Relaxed structures: amorphous SiO2/HfO2 with an oxide layer of 50% Na and 50% W

Each slab has the added oxide between SiO2 below and HfO2 above. Learned potentials melted, quenched and relaxed it. DFT then relaxed only its middle, for up to 12 steps.

A slab (Hf24Na4O110Si24W4), relaxed in r2SCAN:
166
Lattice="10.5 0 0 0 10.5 0 0 0 30" pbc="T T F"
O 0.84 8.941 5.454
O 9.098 7.178 5.697
O 3.725 9.862 5.718
O 5.346 7.885 5.773
O 6.382 10.398 5.908
O 1.665 0.791 6.021
O 8.989 4.465 5.959
O 8.192 1.866 6.114
O 4.191 5.452 6.15
O 2.261 3.598 6.186
O 6.791 5.821 6.174
Si 9.937 8.491 6.233
Si 2.143 9.735 6.159
Si 5.168 9.394 6.341
O 8.937 9.77 6.323
Si 8.383 5.905 6.443
Si 7.77 0.373 6.622
Si 5.375 6.476 6.572
Si 1.586 2.216 6.783
Si 9.028 3.075 6.811
O 0.037 2.566 6.989
Si 2.922 4.879 6.977
O 1.899 6.135 7.216
O 2.336 8.826 7.52
O 10.449 7.977 7.688
Si 1.474 7.513 7.996
O 5.347 9.317 7.97
O 8.534 5.994 8.069
O 7.542 0.557 8.218
O 2.355 1.893 8.17
O 5.153 6.781 8.169
O 8.458 3.424 8.309
O 3.437 4.273 8.408
Si 5.214 8.133 9.084
Si 2.932 2.97 9.223
Si 8.52 4.809 9.179
O 1.541 7.218 9.572
Si 7.388 0.736 9.812
O 4.209 2.234 9.876
O 3.87 8.344 9.914
O 9.887 4.863 10.043
O 5.89 0.215 10.242
O 7.311 5.003 10.247
O 6.41 8.035 10.199
O 1.815 3.288 10.318
O 8.635 10.463 10.475
O 7.387 2.181 10.613
O 0.187 9.059 10.831
Si 4.656 1.088 10.897
Si 1.097 7.75 11.028
O 0.327 1.288 11.226
O 3.502 0.033 11.309
Si 3.641 8.924 11.399
Si 9.991 10.416 11.363
Si 10.181 5.124 11.616
Si 1.259 2.57 11.694
O 0.529 6.474 11.821
Si 6.322 8.014 11.839
Si 7.309 5.178 11.87
O 2.319 8.24 11.962
Si 6.798 2.271 12.149
O 5.249 1.813 12.206
O 0.34 3.827 12.3
O 6.446 6.464 12.303
O 4.867 8.504 12.339
O 8.807 5.448 12.395
O 6.815 3.82 12.595
O 7.374 8.994 12.554
O 2.37 2.284 12.741
O 9.621 10.178 12.944
O 7.58 1.227 13.1
Si 8.062 10.195 13.409
Na 2.49 4.291 13.904
Na 3.068 0.741 14.137
O 5.246 10.466 14.544
O 1.849 6.382 14.985
O 1.902 9.297 15.001
O 7.925 9.907 14.994
O 2.494 2.686 15.565
O 8.534 4.026 15.727
Na 10.085 5.726 15.736
W 1.958 7.845 15.986
W 6.192 10.34 15.97
Na 10.013 9.971 16.057
O 7.459 1.506 16.369
O 5.906 8.707 16.62
W 7.585 3.224 16.933
O 0.378 7.875 16.907
O 6.097 4.245 17.008
O 3.417 7.885 17.004
O 5.165 0.838 17.068
O 0.659 1.226 17.126
W 1.736 2.722 17.124
O 0.747 4.232 17.122
O 3.18 2.737 18.264
O 8.744 3.315 18.372
Hf 4.967 7.948 18.505
O 4.009 6.066 18.629
O 9.348 9.654 18.707
O 9.274 6.261 18.767
O 4.039 9.753 18.8
O 6.32 2.656 18.931
O 6.477 6.391 18.851
O 1.377 9.617 18.91
O 6.553 9.706 18.901
Hf 5.383 4.667 18.998
O 1.304 6.22 18.959
Hf 0.131 0.71 19.141
Hf 5.325 0.802 19.148
Hf 0.064 7.933 19.134
O 0.837 2.7 19.172
Hf 10.481 4.644 19.2
O 9.027 1.142 20.283
Hf 2.761 6.169 20.336
Hf 7.918 9.669 20.344
Hf 2.553 2.725 20.401
Hf 7.827 2.781 20.388
O 3.853 4.295 20.386
Hf 7.884 6.349 20.355
O 3.888 7.883 20.351
Hf 2.758 9.645 20.38
O 3.804 1.111 20.465
O 9.07 4.442 20.628
O 9.161 7.993 20.606
O 6.543 4.552 20.735
O 1.31 0.86 20.831
O 6.58 0.953 20.85
O 1.331 4.513 20.844
O 1.373 7.961 20.833
O 6.676 8.005 20.882
O 2.496 2.723 22.498
O 7.744 2.734 22.489
O 2.498 6.229 22.496
O 7.748 6.22 22.489
O 2.494 9.725 22.497
O 7.742 9.722 22.489
O 5.218 2.727 22.684
O 10.47 2.727 22.684
O 5.221 6.226 22.682
O 10.473 6.228 22.689
O 5.217 9.727 22.685
O 10.468 9.727 22.683
Hf 1.087 0.977 22.98
Hf 6.334 0.977 22.972
Hf 1.09 4.477 22.98
Hf 6.341 4.476 22.975
Hf 1.089 7.978 22.982
Hf 6.337 7.977 22.972
Hf 3.755 2.725 24.08
Hf 9.002 2.726 24.073
Hf 3.758 6.225 24.078
Hf 9.002 6.224 24.075
Hf 3.752 9.725 24.081
Hf 9.001 9.725 24.073
O 7.711 0.978 24.438
O 2.466 4.478 24.45
O 7.712 7.974 24.441
O 2.461 0.975 24.451
O 4.904 0.976 24.504
O 10.151 0.976 24.502
O 4.908 4.476 24.502
O 7.714 4.478 24.451
O 10.155 4.474 24.504
O 2.464 7.978 24.453
O 4.906 7.975 24.501
O 10.153 7.978 24.505

A slab (Hf24Na4O110Si24W4), relaxed in r2SCAN:
166
Lattice="10.5 0 0 0 10.5 0 0 0 30" pbc="T T F"
O 9.739 0.756 5.495
O 1.187 9.284 5.624
O 9.006 8.667 5.822
O 8.738 3.546 5.921
O 8.251 6.157 5.906
Si 10.173 9.781 6.081
O 3.973 8.956 6.223
O 6.047 0.08 6.339
O 2.245 6.961 6.281
Si 9.345 2.083 6.405
O 5.645 2.652 6.431
O 3.972 4.904 6.43
O 6.487 8.022 6.492
Si 2.411 8.58 6.496
Si 8.047 7.609 6.619
Si 8.325 4.835 6.843
O 3.032 2.526 6.949
Si 5.438 9.182 6.899
Si 6.451 1.424 7.143
O 0.265 2.458 7.071
Si 4.377 3.445 7.062
Si 2.793 5.747 7.21
O 8.058 1.578 7.265
Si 1.647 2.975 7.703
O 1.712 4.614 7.681
O 6.914 4.845 7.69
O 10.213 9.863 7.702
O 9.506 5.06 7.955
O 2.159 9.079 8.032
O 8.411 7.379 8.228
O 3.34 6.514 8.522
O 5.422 9.258 8.542
O 4.755 3.789 8.623
O 0.404 7.352 8.625
Si 0.667 8.96 8.646
O 5.941 1.275 8.676
Si 9.608 6.411 8.854
O 1.731 2.239 9.133
Si 6.05 4.673 9.071
Si 5.872 10.433 9.561
O 5.446 6.021 9.827
Si 3.873 6.493 10.051
O 0.283 9.379 10.108
O 6.994 3.937 10.178
O 7.337 10.178 10.248
O 9.654 5.998 10.428
O 10.432 3.471 10.475
Si 1.132 2.392 10.6
O 4.779 0.2 10.715
O 3.077 5.297 10.786
O 3.494 7.818 10.962
O 0.658 1.07 11.339
Si 10.063 4.749 11.397
O 2.309 2.929 11.532
Si 0.296 10.036 11.544
O 7.926 1.902 11.608
Si 7.795 0.284 11.699
Si 7.432 3.454 11.673
Si 2.494 4.446 11.992
O 8.708 4.348 12.205
O 9.24 10.08 12.15
Si 4.932 0.25 12.329
O 0.936 5.006 12.322
O 1.404 9.188 12.375
Si 2.915 8.385 12.453
O 6.181 3.667 12.684
O 6.512 10.466 12.657
O 4.483 1.682 12.919
O 3.974 9.59 12.926
O 3.595 4.275 13.184
Si 4.83 3.18 13.461
O 2.881 7.334 13.613
Na 9.964 9.484 14.406
Na 2.075 5.551 14.705
O 7.575 9.098 14.787
O 0.535 0.944 15.005
O 7.505 1.402 14.996
O 5.014 3.141 15.049
Na 4.136 8.729 15.284
O 2.063 3.299 15.632
O 0.14 7.732 15.616
W 7.462 10.419 15.908
O 9.87 3.102 16.241
W 0.796 2.101 16.259
Na 7.53 3.298 16.327
Hf 3.871 2.801 16.687
O 2.366 9.068 16.788
O 9.083 10.349 16.766
O 5.85 10.352 16.774
O 2.635 1.199 16.915
O 2.199 6.321 16.924
W 1.135 7.805 17.019
O 5.411 4.575 17.437
O 0.435 1.402 18.165
O 2.916 3.672 18.156
O 4.756 1.956 18.279
O 4.714 7.09 18.314
O 0.223 6.791 18.437
O 0.539 9.246 18.443
O 7.573 1.397 18.514
O 7.879 4.023 18.495
Hf 2.239 0.095 18.594
O 0.387 4.233 18.71
O 7.417 6.525 18.691
O 7.527 9.384 18.736
Hf 9.19 0.188 18.813
Hf 2.114 5.347 18.842
W 5.687 5.635 18.841
O 4.044 9.74 18.808
Hf 5.854 0.28 18.92
Hf 9.19 5.385 19.077
O 4.038 5.106 19.656
O 2.396 1.674 19.942
O 2.311 7.08 19.947
Hf 4.07 3.001 20.003
Hf 0.607 2.767 20.114
Hf 7.573 2.802 20.082
Hf 4.112 8.158 20.122
Hf 7.484 8.025 20.202
Hf 0.484 8.11 20.218
O 9.389 1.668 20.26
O 5.787 1.735 20.438
O 6.057 4.294 20.375
O 9.258 6.92 20.466
O 5.759 6.971 20.545
O 9.381 9.489 20.537
O 2.095 4.169 20.643
O 2.127 9.506 20.552
O 5.807 9.485 20.603
O 9.246 4.197 20.669
O 0.527 8.342 22.249
O 4.047 8.344 22.246
O 0.512 3.091 22.251
O 4.037 3.092 22.253
O 7.525 3.089 22.256
O 7.537 8.341 22.251
O 0.528 0.369 22.442
O 4.032 0.371 22.44
O 7.531 0.371 22.449
O 0.529 5.617 22.449
O 4.035 5.618 22.45
O 7.531 5.62 22.455
Hf 2.28 4.511 22.733
Hf 5.782 4.505 22.742
Hf 9.277 4.505 22.74
Hf 2.281 9.76 22.726
Hf 5.783 9.756 22.73
Hf 9.278 9.755 22.733
Hf 0.524 1.843 23.834
Hf 4.029 1.841 23.835
Hf 7.527 1.843 23.842
Hf 0.533 7.094 23.835
Hf 4.038 7.096 23.834
Hf 7.535 7.096 23.841
O 2.271 3.141 24.201
O 5.776 3.139 24.219
O 9.27 3.139 24.217
O 2.288 8.394 24.198
O 5.788 8.393 24.209
O 9.283 8.392 24.212
O 2.278 0.701 24.252
O 5.774 0.696 24.257
O 9.279 0.696 24.259
O 9.286 5.949 24.264
O 2.284 5.955 24.258
O 5.782 5.951 24.266

A slab (Hf24Na4O110Si24W4), relaxed in r2SCAN:
166
Lattice="10.5 0 0 0 10.5 0 0 0 29" pbc="T T F"
O 8.508 2.124 5.096
O 2.84 7.321 5.146
O 8 7.351 5.107
O 0.157 7.94 5.064
O 0.565 1.267 5.25
O 5.884 2.443 5.335
O 5.411 6.386 5.311
O 2.162 9.77 5.26
O 3.276 1.653 5.467
O 7.429 4.682 5.464
O 9.048 9.944 5.462
Si 1.643 8.293 5.643
Si 9.534 1 5.729
Si 9.2 8.319 5.713
Si 7.337 3.072 5.769
Si 6.974 6.236 5.782
Si 1.981 0.748 5.876
Si 3.934 6.487 6.005
O 3.195 5.057 6.23
Si 4.66 1.943 6.285
O 4.979 0.571 7.101
O 1.437 8.235 7.24
O 9.583 1.3 7.332
O 9.196 7.953 7.316
O 7.467 2.858 7.378
O 4.41 3.12 7.375
O 7.012 6.582 7.384
O 4.149 7.168 7.447
O 1.915 0.639 7.521
Si 3.121 4.091 7.518
O 1.792 3.168 7.65
O 7.395 0.229 7.948
Si 8.22 1.629 8.136
Si 8.152 7.243 8.344
Si 5.835 0.018 8.354
Si 1.863 1.843 8.613
O 5.353 9.024 8.719
Si 1.407 8.279 8.829
O 3.139 4.938 8.867
Si 4.302 7.812 8.91
O 8.675 6.026 9.294
O 0.915 6.813 9.366
O 7.696 8.379 9.409
O 2.922 8.511 9.37
O 3.187 1.887 9.574
O 8.474 2.139 9.625
O 0.46 9.373 9.573
O 5.752 0.947 9.673
O 0.645 1.848 9.665
O 4.64 6.617 10.021
Si 3.648 5.332 10.336
Si 8.628 5.779 10.903
O 4.214 3.936 11.005
Si 0.998 6.546 10.969
Si 7.721 8.615 11.021
Si 3.571 2.419 11.073
Si 8.352 2.694 11.129
O 8.023 4.293 11.22
Si 0.196 9.351 11.208
Si 6.031 0.76 11.255
Si 0.717 1.773 11.278
O 2.377 5.755 11.264
O 10.188 5.682 11.43
O 9.095 9.368 11.426
O 6.535 9.691 11.463
O 7.82 7.05 11.579
O 0.937 7.991 11.684
O 0.835 0.24 11.767
O 4.587 1.357 11.827
O 7.175 1.801 11.79
O 2.096 2.473 11.836
O 9.849 2.493 11.82
O 4.064 8.383 13.012
Na 10.383 4.162 13.558
O 0.265 9.172 13.948
Na 2.246 10.488 13.857
O 8.681 0.536 14.536
W 4.298 8.208 14.734
O 9.993 5.984 15.1
W 9.587 9.677 15.143
O 8.853 3.48 15.186
O 5.985 7.792 15.17
O 3.781 3.725 15.331
O 1.006 3.728 15.444
Na 5.577 5.079 15.35
O 3.341 6.822 15.388
O 3.673 9.686 15.514
O 2.412 1.424 15.725
O 8.407 8.432 15.66
Na 7.695 1.831 16.22
W 9.359 4.84 16.239
W 2.425 3.218 16.308
O 7.691 5.639 16.581
O 0.088 10.229 16.592
Hf 7.066 7.703 17.214
Hf 2.751 0.126 17.291
O 5.374 6.24 17.422
O 2.46 4.858 17.486
Hf 3.443 6.6 17.517
O 10.387 4.868 17.734
O 2.534 8.459 17.663
O 5.731 8.892 17.918
O 4.369 0.757 18.04
O 8.134 3.428 17.979
O 5.135 3.553 18
O 8.281 0.798 18.093
O 2.062 2.277 18.053
O 8.765 8.488 18.214
Hf 6.681 4.73 18.383
Hf 9.844 10.249 18.55
O 1.47 10.382 18.881
O 7.377 6.54 18.995
Hf 1.282 5.056 19.361
O 2.749 6.578 19.396
Hf 8.204 2.187 19.55
Hf 4.73 2.554 19.609
Hf 1.781 8.365 19.643
Hf 5.372 9.964 19.635
O 0.168 6.73 19.708
O 6.352 1.286 19.797
O 10.052 1.327 19.827
Hf 1.592 1.88 20.05
Hf 8.744 7.548 20.009
O 0.171 3.686 20.245
O 2.997 3.765 20.158
O 6.748 3.796 20.188
O 3.532 9.083 20.232
O 10.279 9.085 20.239
O 3.429 1.258 20.32
O 7.064 9.001 20.294
O 1.619 0.12 21.872
O 5.117 0.128 21.869
O 8.614 0.124 21.87
O 1.618 5.372 21.873
O 5.116 5.379 21.871
O 8.617 5.373 21.869
O 1.616 2.843 22.065
O 8.617 2.846 22.065
O 5.116 2.851 22.063
O 1.616 8.093 22.067
O 5.116 8.101 22.07
O 8.617 8.096 22.06
Hf 3.366 3.964 22.354
Hf 6.867 3.964 22.352
Hf 10.368 3.96 22.355
Hf 3.365 9.213 22.357
Hf 6.867 9.214 22.353
Hf 10.367 9.21 22.352
Hf 1.616 1.374 23.457
Hf 5.116 1.378 23.453
Hf 8.615 1.375 23.455
Hf 1.616 6.624 23.458
Hf 5.116 6.627 23.458
Hf 8.616 6.626 23.452
O 3.368 0.081 23.83
O 6.867 0.082 23.828
O 10.365 0.08 23.823
O 3.367 5.331 23.829
O 6.867 5.332 23.826
O 10.366 5.33 23.826
O 3.365 2.523 23.881
O 6.865 2.525 23.878
O 10.366 2.521 23.884
O 3.364 7.773 23.885
O 6.869 7.774 23.88
O 10.363 7.772 23.881

A slab (Hf24Na4O110Si24W4), relaxed in r2SCAN:
166
Lattice="10.5 0 0 0 10.5 0 0 0 30" pbc="T T F"
O 2.934 7.616 5.348
O 2.021 5.082 5.501
O 2.283 10.496 5.716
O 10.009 3.853 5.867
O 4.697 5.555 5.906
Si 3.159 6.142 6.032
O 1.854 2.555 6.121
O 7.084 4.106 6.122
Si 2.674 8.983 6.23
Si 1.091 3.98 6.3
O 6.705 0.15 6.48
Si 2.622 1.268 6.7
O 4.266 1.364 6.687
Si 8.585 3.684 6.713
O 9.384 10.019 6.676
Si 6.032 5.204 6.796
O 4.204 9.258 6.807
O 6.965 6.523 7.049
Si 5.177 0.056 7.087
O 8.49 2.088 7.057
O 1.292 8.655 7.061
Si 8.154 0.487 7.208
O 9.471 7.399 7.28
Si 10.236 8.835 7.472
O 2.877 6.383 7.619
O 1.141 4.42 7.866
O 8.774 4.814 7.893
Si 8.352 6.4 7.912
O 2.164 1.002 8.259
O 5.543 4.683 8.27
O 5.476 10.496 8.649
Si 2.068 5.465 8.682
O 8.065 0.122 8.786
O 10.266 1.739 9.002
O 10.206 9.215 9.053
O 8.428 7.023 9.44
O 3.25 4.751 9.542
O 1.024 6.283 9.549
Si 8.828 1.358 9.611
Si 1.303 1.471 9.594
O 7.769 2.63 9.665
Si 4.849 4.926 9.736
Si 9.318 8.243 10.15
Si 5.225 10.468 10.236
O 1.822 2.7 10.412
O 1.194 0.17 10.588
O 4.993 6.3 10.589
O 2.395 8.298 10.587
O 3.701 0.092 10.711
O 5.519 3.765 10.691
O 5.923 1.242 10.939
Si 6.683 2.65 10.882
Si 1.353 7.127 10.898
O 5.811 9.121 10.864
Na 0.38 4.211 11.056
O 9.095 1.024 11.157
O 8.299 8.908 11.201
Si 2.385 9.805 11.229
O 10.396 7.692 11.251
O 1.846 5.962 11.878
Na 3.413 2.831 11.969
Si 6.899 8.706 11.979
Si 4.937 6.72 12.196
O 7.539 2.761 12.272
O 6.503 7.186 12.449
Si 8.933 1.912 12.494
O 10.175 2.901 12.815
O 4.091 7.974 12.77
O 2.202 9.727 12.82
O 4.17 5.427 12.93
Si 2.555 5.581 13.321
O 6.912 9.718 13.25
O 9.014 0.763 13.633
O 10.09 5.659 13.647
O 1.858 4.175 13.748
Na 0.927 0.669 14.146
O 2.238 6.836 14.262
W 10.375 4.133 14.404
W 3.076 8.639 14.377
Si 7.869 10.365 14.386
Na 10.236 7.79 14.697
O 3.997 10.298 14.728
O 8.591 3.849 14.761
O 4.634 2.401 15.201
O 1.606 9.091 15.212
O 7.235 0.966 15.414
O 8.484 9.3 15.4
O 10.395 2.353 15.667
O 4.195 7.988 15.662
O 2.208 1.11 16.093
W 4.067 1.089 16.131
O 0.457 4.808 16.063
Hf 8.347 2.477 16.269
O 9.567 6.961 16.645
O 5.498 0.005 17.072
Hf 7.661 9.972 17.262
O 9.194 0.939 17.38
Hf 0.691 1.444 17.392
O 6.788 8.123 17.431
O 8.899 4.084 17.515
W 10.106 5.623 17.556
Hf 4.725 8.282 17.588
O 3.92 1.862 17.833
O 6.933 2.543 17.759
O 4.008 6.594 18.203
O 3.348 9.5 18.301
O 1.076 6.051 18.488
O 8.962 8.895 18.465
O 0.779 2.901 18.677
O 0.852 0.026 18.878
Hf 5.507 1.361 18.934
Hf 7.466 4.13 19.067
O 8.927 5.961 19.078
O 6.389 5.754 19.171
O 7.011 0.043 19.252
Hf 7.545 7.536 19.262
O 5.653 8.177 19.729
O 5.763 3.124 19.901
Hf 4.576 6.34 20.037
Hf 2.466 9.79 19.991
Hf 9.839 9.692 20.067
O 0.762 8.327 20.264
O 4.581 0.359 20.539
Hf 1.163 6.266 20.536
Hf 0.677 2.653 20.623
O 2.886 5.155 20.551
O 3.272 7.884 20.732
O 9.737 1.215 20.778
O 2.214 1.29 20.756
O 8.036 3.862 20.935
O 8.159 8.693 20.89
O 0.09 4.631 20.989
Hf 6.2 9.781 21.494
O 5.191 5.18 21.738
Hf 6.226 3.263 21.866
O 6.969 1.419 21.953
O 7.715 6.399 22.068
O 5.657 7.95 22.263
O 2.13 9.759 22.262
O 1.766 3.115 22.387
O 1.984 6.375 22.401
O 10.141 9.734 22.385
Hf 3.342 1.123 22.523
Hf 8.98 4.803 22.641
O 10.027 6.593 22.639
Hf 8.947 0.98 22.676
O 4.39 2.941 22.676
Hf 3.284 4.735 22.701
Hf 3.573 8.159 22.71
O 9.636 2.898 22.88
O 4.569 10.083 22.948
Hf 8.643 8.102 23.046
O 7.64 9.896 23.044
O 7.071 4.315 23.421
Hf 6.198 6.179 23.5
O 4.203 6.326 23.762
Hf 0.949 9.832 23.974
Hf 0.773 2.947 24.081
Hf 0.887 6.485 24.1
O 2.161 1.164 24.186
O 2.242 8.211 24.34
O 10.157 0.982 24.368
O 2.153 4.59 24.409
O 10.177 4.773 24.421
O 7.473 7.306 24.451
O 10.215 8.243 24.525

A slab (Hf24Na4O110Si24W4), relaxed in r2SCAN:
166
Lattice="10.5 0 0 0 10.5 0 0 0 30" pbc="T T F"
O 0.076 7.246 5.357
O 2.615 6.814 5.533
O 3.907 4.44 5.937
O 7.717 6.801 5.886
O 5.443 2.107 6.023
O 1.752 9.341 5.998
O 6.523 4.466 6.074
Si 1.427 7.761 6.108
O 3.986 0.092 6.183
O 5.176 6.732 6.175
Si 9.23 7.217 6.286
Si 3.738 6.014 6.365
O 6.92 10.473 6.369
Si 5.208 3.607 6.5
O 9.103 8.836 6.471
Si 6.545 5.991 6.642
Si 5.449 0.635 6.703
Si 2.524 10.424 6.93
Si 8.323 10.082 7.139
O 1.488 1.186 7.156
O 9.348 0.839 7.341
O 9.539 5.99 7.33
O 10.342 3.313 7.37
O 1.266 7.563 7.725
Si 0.108 1.765 7.851
O 3.376 6.123 7.95
O 5.057 3.62 8.117
Si 10.142 4.735 8.15
O 5.37 0.556 8.322
O 6.45 5.825 8.293
O 2.964 9.984 8.449
O 7.96 9.428 8.566
Si 2.001 6.512 8.721
O 1.083 5.178 8.761
O 8.998 4.391 9.204
Si 5.653 4.68 9.18
Si 4.172 0.146 9.328
O 0.297 1.918 9.443
O 6.78 3.958 10.051
O 4.341 5.103 10.11
Si 8.453 9.527 10.123
O 2.178 7.139 10.163
O 3.974 1.419 10.317
O 4.576 9.363 10.309
O 9.325 8.194 10.454
O 9.276 0.331 10.587
Si 8.294 4.386 10.7
Si 9.99 1.758 10.832
O 7.163 9.685 11.103
O 2.25 3.481 11.235
O 9.556 5.553 11.216
O 8.958 2.94 11.307
Si 3.518 4.504 11.361
Si 9.586 7.094 11.64
O 5.72 7.212 11.68
Si 4.687 8.501 11.689
Si 4.413 1.94 11.795
Si 2.132 7.093 11.764
O 0.565 1.641 12.048
O 4.615 3.538 12.088
O 7.376 5.033 12.051
O 5.869 1.348 12.195
O 3.185 8.211 12.248
O 2.872 5.712 12.276
O 0.608 7.321 12.284
Si 6.516 10.383 12.384
Si 1.809 2.561 12.566
Si 6.922 6.479 12.564
O 8.316 7.372 12.664
O 3.17 1.586 12.815
O 5.285 9.46 12.855
Na 9.588 3.849 13.465
O 7.511 10.448 13.683
O 1.47 3.417 13.851
O 6.348 6.314 14.081
Na 2.706 5.131 14.716
Na 4.211 2.196 14.955
O 7.732 4.093 15.059
O 4.869 4.454 15.35
W 6.982 10.254 15.466
W 6.472 5.173 15.58
O 5.569 9.331 15.746
O 6.574 1.354 16.045
O 2.342 1.261 16.126
O 0.003 7.92 16.137
O 8.323 9.514 16.421
O 7.155 6.731 16.501
O 10.419 2.633 16.837
Na 8.073 2.68 17.072
O 2.26 6.164 17.119
W 1.536 2.201 17.32
Hf 8.55 7.717 17.42
O 6.479 4.439 17.453
O 9.915 5.969 17.494
W 1.011 7.407 17.483
O 2.641 3.588 17.683
O 2.053 8.894 17.838
O 10.221 8.123 18.833
O 1.478 1.116 18.878
O 7.563 8.768 18.916
O 7.524 1.056 19.03
O 4.486 0.855 19.159
Hf 2.692 5.013 19.228
O 4.536 5.848 19.185
O 7.969 6.354 19.164
O 4.552 8.78 19.176
Hf 6.447 4.962 19.294
Hf 9.774 5.217 19.31
O 1.18 6.336 19.34
Hf 2.923 9.977 19.272
Hf 6.19 10.078 19.521
O 0.658 3.763 19.604
O 8.345 3.812 19.585
O 5.993 3.344 20.421
O 2.982 3.381 20.453
Hf 7.87 2.123 20.577
Hf 1.106 2.163 20.694
Hf 4.487 7.354 20.697
Hf 7.931 7.742 20.745
O 2.458 8.7 20.695
Hf 4.468 2.107 20.752
Hf 0.63 7.807 20.793
O 9.765 1.454 21.052
O 6.23 6.202 21.134
O 9.721 6.186 21.137
O 6.207 8.764 21.094
O 2.703 0.857 21.156
O 6.207 0.883 21.217
O 2.892 6.085 21.17
O 9.546 8.849 21.209
O 0.97 2.082 22.839
O 4.46 2.082 22.838
O 7.966 2.077 22.836
O 0.973 7.329 22.82
O 4.456 7.33 22.821
O 7.966 7.324 22.818
O 0.968 4.8 23.031
O 4.468 4.801 23.032
O 7.968 4.795 23.022
O 0.971 10.054 23.021
O 4.466 10.054 23.022
O 7.968 10.05 23.015
Hf 2.718 0.673 23.319
Hf 6.218 0.668 23.314
Hf 9.72 0.667 23.314
Hf 2.718 5.917 23.31
Hf 6.219 5.912 23.305
Hf 9.718 5.911 23.305
Hf 0.968 3.33 24.426
Hf 4.468 3.331 24.425
Hf 7.968 3.328 24.422
Hf 0.97 8.577 24.406
Hf 4.466 8.579 24.407
Hf 7.968 8.576 24.401
O 2.717 2.035 24.801
O 6.218 2.032 24.791
O 9.718 2.03 24.794
O 2.718 4.48 24.844
O 6.221 4.477 24.844
O 9.714 4.475 24.843
O 2.716 7.285 24.785
O 6.216 7.283 24.772
O 9.719 7.28 24.773
O 2.718 9.727 24.838
O 6.22 9.723 24.833
O 9.717 9.72 24.831
